Relaxed structures from a DFT study of these cases:
- a Si dangling bond (backed by three N) with As in place of the Si near the interface of SiO2 on Si3N4
- a Si dangling bond (backed by three N) near the interface of SiO2 on Si3N4

They can include metastable forms and reference structures, such as a clean host or a free molecule. Learned potentials proposed many of the starting structures, and made any amorphous part.

A periodic cell (AsH10N81O75Si96, charge -2), relaxed in HSE06:
263
Lattice="11.3 0 0 0 11.3 0 0.0291 0.0511 25.4063" pbc="T T T"
Si 1.066 7.923 0.001
O 6.328 10.126 0.151
Si 6.889 8.605 0.263
Si 3.238 9.71 0.325
O 10.521 10.565 0.318
O 9.026 5.898 0.366
N 1.817 6.459 0.368
N 10.739 7.847 0.442
Si 9.657 2.238 0.698
O 5.023 5.904 0.798
N 4.219 8.352 0.829
O 11.109 2.929 0.938
N 1.701 9.25 0.891
Si 1.178 2.005 1.06
Si 6.155 4.781 1.096
N 3.805 11.125 1.098
N 8.33 3.087 1.298
Si 3.503 3.815 1.333
Si 5.534 10.893 1.297
Si 10.03 6.599 1.432
N 6.292 1.024 1.616
O 2.588 2.516 1.663
N 5.114 3.496 1.724
N 9.283 0.852 1.81
N 6.651 7.941 1.842
Si 10.646 11.111 1.884
N 11.224 5.488 2.015
Si 1.545 6.114 1.991
Si 7.799 1.586 2.077
N 0.707 0.859 2.205
N 2.73 4.934 2.341
N 7.139 5.265 2.436
Si 5.06 8.398 2.401
Si 1.335 9.175 2.595
Si 5.542 2.138 2.73
Si 8.065 3.878 2.818
N 11.009 9.752 2.843
N 5.237 10.041 2.808
N 9.173 7.092 2.91
Si 3.786 11.005 2.903
Si 7.418 6.902 2.98
H 10.297 9.044 2.976
N 1.502 7.523 3.088
N 7.098 2.531 3.404
Si 11.003 4.598 3.48
H 3.63 6.898 3.504
N 2.422 10.159 3.521
N 4.339 1.247 3.639
N 0.898 3.393 3.737
N 4.433 7.47 3.708
Si 0.734 1.659 3.841
N 9.513 3.829 3.75
Si 2.405 4.205 3.86
H 9.767 1.878 4.14
N 10.483 1.226 4.422
N 11.186 5.98 4.645
Si 9.677 6.701 4.559
N 6.842 7.355 4.59
N 2.443 5.634 4.728
Si 1.376 6.89 4.745
N 1.998 1.11 4.894
N 3.461 3.493 4.991
Si 3.558 1.831 5.137
N 8.458 5.54 5.114
Si 1.931 10.686 5.123
H 7.395 2.478 5.215
Si 5.264 7.181 5.195
Si 9.046 4.004 5.483
N 0.36 10.369 5.649
Si 10.307 0.265 5.778
Si 7.803 6.829 5.942
N 9.276 7.765 5.852
N 8.056 2.71 5.956
Si 3.329 4.954 5.977
N 4.89 5.635 6.034
N 1.894 7.661 6.21
N 3.101 10.118 6.267
N 8.932 10.656 6.282
H 10.865 4.984 6.403
H 5.571 10.635 6.474
N 5.094 8.255 6.572
N 4.207 1.501 6.7
N 10.2 4.269 6.659
Si 3.379 8.49 6.819
Si 9.321 9.07 6.915
Si 4.308 11.104 7.037
N 10.781 0.811 7.276
N 2.297 5.111 7.363
N 7.014 6.536 7.407
Si 0.393 10.618 7.37
Si 5.809 5.237 7.464
Si 7.501 2.462 7.57
N 6.083 3.511 7.668
Si 1.844 6.734 7.751
N 7.739 9.146 7.785
Si 8.034 10.908 7.799
N 6.823 0.853 7.936
Si 6.354 8.12 7.898
N 10.797 9.257 7.917
Si 4.712 2.502 8.136
N 1.634 0.177 8.182
N 0.603 3.097 8.27
Si 10.269 3.745 8.263
N 3.189 7.635 8.316
Si 0.485 1.44 8.466
N 8.969 2.634 8.453
Si 1.964 4.011 8.648
N 4.247 10.836 8.753
N 3.293 3.049 8.893
N 4.918 5.505 8.873
N 0.585 6.906 8.896
N 8.905 11.2 9.249
Si 5.759 0.335 9.314
Si 0.307 8.565 9.26
Si 4.299 6.975 9.459
N 5.618 8.095 9.494
Si 2.604 10.948 9.481
N 10.199 4.843 9.56
H 5.269 4.932 9.631
Si 9.277 1.532 9.777
N 5.115 1.816 9.756
N 1.747 9.494 9.883
N 11.031 1.229 9.996
N 1.713 4.813 10.136
H 9.501 4.57 10.245
N 6.569 10.502 10.245
Si 0.205 5.723 10.251
Si 3.565 2.272 10.443
Si 8.338 10.279 10.565
N 2.398 0.98 10.693
N 10.908 8.717 10.79
Si 5.781 9.137 10.867
N 3.824 6.507 11.037
N 8.492 2.154 11.062
As 9.231 8.039 11.21
Si 0.581 0.86 11.401
Si 2.873 5.033 11.363
Si 1.121 9.188 11.469
N 3.643 3.486 11.716
N 11.201 6.168 11.809
N 4.371 9.211 11.9
O 6.875 8.804 12.072
N 8.615 10.931 12.166
Si 3.673 7.656 12.315
N 0.893 10.662 12.277
Si 8.951 1.336 12.39
N 1.981 8.034 12.443
N 10.755 1.581 12.611
O 2.28 5.471 12.82
O 5.559 4.802 12.918
Si 1.057 6.594 12.883
Si 7.389 10.093 13.008
N 5.995 11.148 13.037
N 9.369 8.427 13.054
Si 4.485 3.6 13.249
H 9.992 9.213 13.186
Si 4.548 10.279 13.306
O 3.197 11.144 13.538
O 5.362 2.327 13.643
O 7.985 1.65 13.716
N 4.619 7.107 13.742
Si 1.637 10.751 13.795
Si 5.973 6.033 13.878
O 7.404 6.838 13.882
Si 6.448 1.214 13.967
Si 0.075 1.886 14.118
O 1.153 3.088 14.201
Si 8.372 8.07 14.386
O 0.769 6.891 14.499
O 0.892 0.583 14.649
O 3.562 3.801 14.626
O 1.453 9.455 14.71
N 7.53 9.563 14.666
N 4.798 9.589 14.901
O 10.237 2.199 15.212
Si 4.466 7.96 15.226
O 6.166 5.227 15.292
Si 2.214 3.321 15.397
Si 1.475 8.02 15.417
O 6.297 0.598 15.49
Si 6.228 10.258 15.617
O 3 7.649 15.812
O 9.193 7.808 15.774
O 2.43 1.913 16.24
O 5.562 7.447 16.342
O 1.491 4.371 16.466
Si 6.323 6.045 16.662
Si 10.233 2.022 16.795
O 10.492 5.84 16.804
O 0.808 8.256 16.884
Si 9.311 6.894 17.096
O 8.761 1.534 17.191
O 7.827 6.237 17.235
O 6.133 10.009 17.243
Si 1.699 0.937 17.349
O 0.094 1.03 17.301
Si 0.169 4.695 17.376
O 10.515 3.413 17.538
O 1.972 10.614 17.48
O 5.55 5.166 17.744
Si 1.224 9.283 18.068
O 4.718 2.829 18.373
O 9.646 7.621 18.536
Si 7.992 1.793 18.568
O 7.312 3.263 18.625
Si 5.839 10.795 18.619
O 2.285 1.607 18.716
Si 5.843 3.942 18.725
O 11.119 9.756 18.74
O 4.392 0.196 18.781
O 6.846 0.719 18.756
O 0.553 5.116 18.884
Si 3.845 1.683 19.113
O 2.098 8.437 19.188
Si 9.98 8.891 19.495
O 9.065 1.495 19.735
O 8.565 9.615 19.778
O 6.036 9.855 19.94
O 5.75 4.649 20.173
O 3.842 6.592 20.197
Si 0.727 4.99 20.473
Si 2.504 7.494 20.456
O 3.93 2.15 20.659
O 1.833 3.833 20.71
O 1.316 6.455 20.898
Si 7.371 9.854 20.858
O 10.591 8.747 21.016
Si 4.842 5.638 21.065
Si 8.977 0.984 21.262
O 10.656 4.556 21.288
Si 3.13 3.272 21.491
O 7.669 11.328 21.522
O 10.237 0.048 21.641
O 2.876 8.45 21.724
O 3.985 4.574 21.944
O 5.793 6.55 21.978
O 7.274 8.712 22.009
O 8.979 2.403 22.052
Si 10.832 9.928 22.131
O 1.109 10.231 22.377
Si 10.055 3.557 22.457
O 2.669 2.483 22.799
Si 6.817 7.404 22.879
O 11.303 2.696 22.992
Si 2.189 9.187 22.977
O 8.092 6.478 23.278
O 10.138 9.414 23.494
Si 1.422 2.946 23.683
O 9.343 4.336 23.687
O 1.467 4.622 23.765
O 1.29 8.124 23.812
O 3.694 6.538 24.028
O 3.224 9.81 24.074
Si 8.346 5.362 24.444
N 6.128 7.776 24.403
Si 2.559 5.497 24.603
H 9.561 1.824 24.725
O 1.521 1.882 24.899
O 6.943 4.753 25.026
Si 9.979 9.242 25.092
O 3.374 4.225 25.19
Si 4.727 7.153 25.154
O 8.459 8.865 25.36
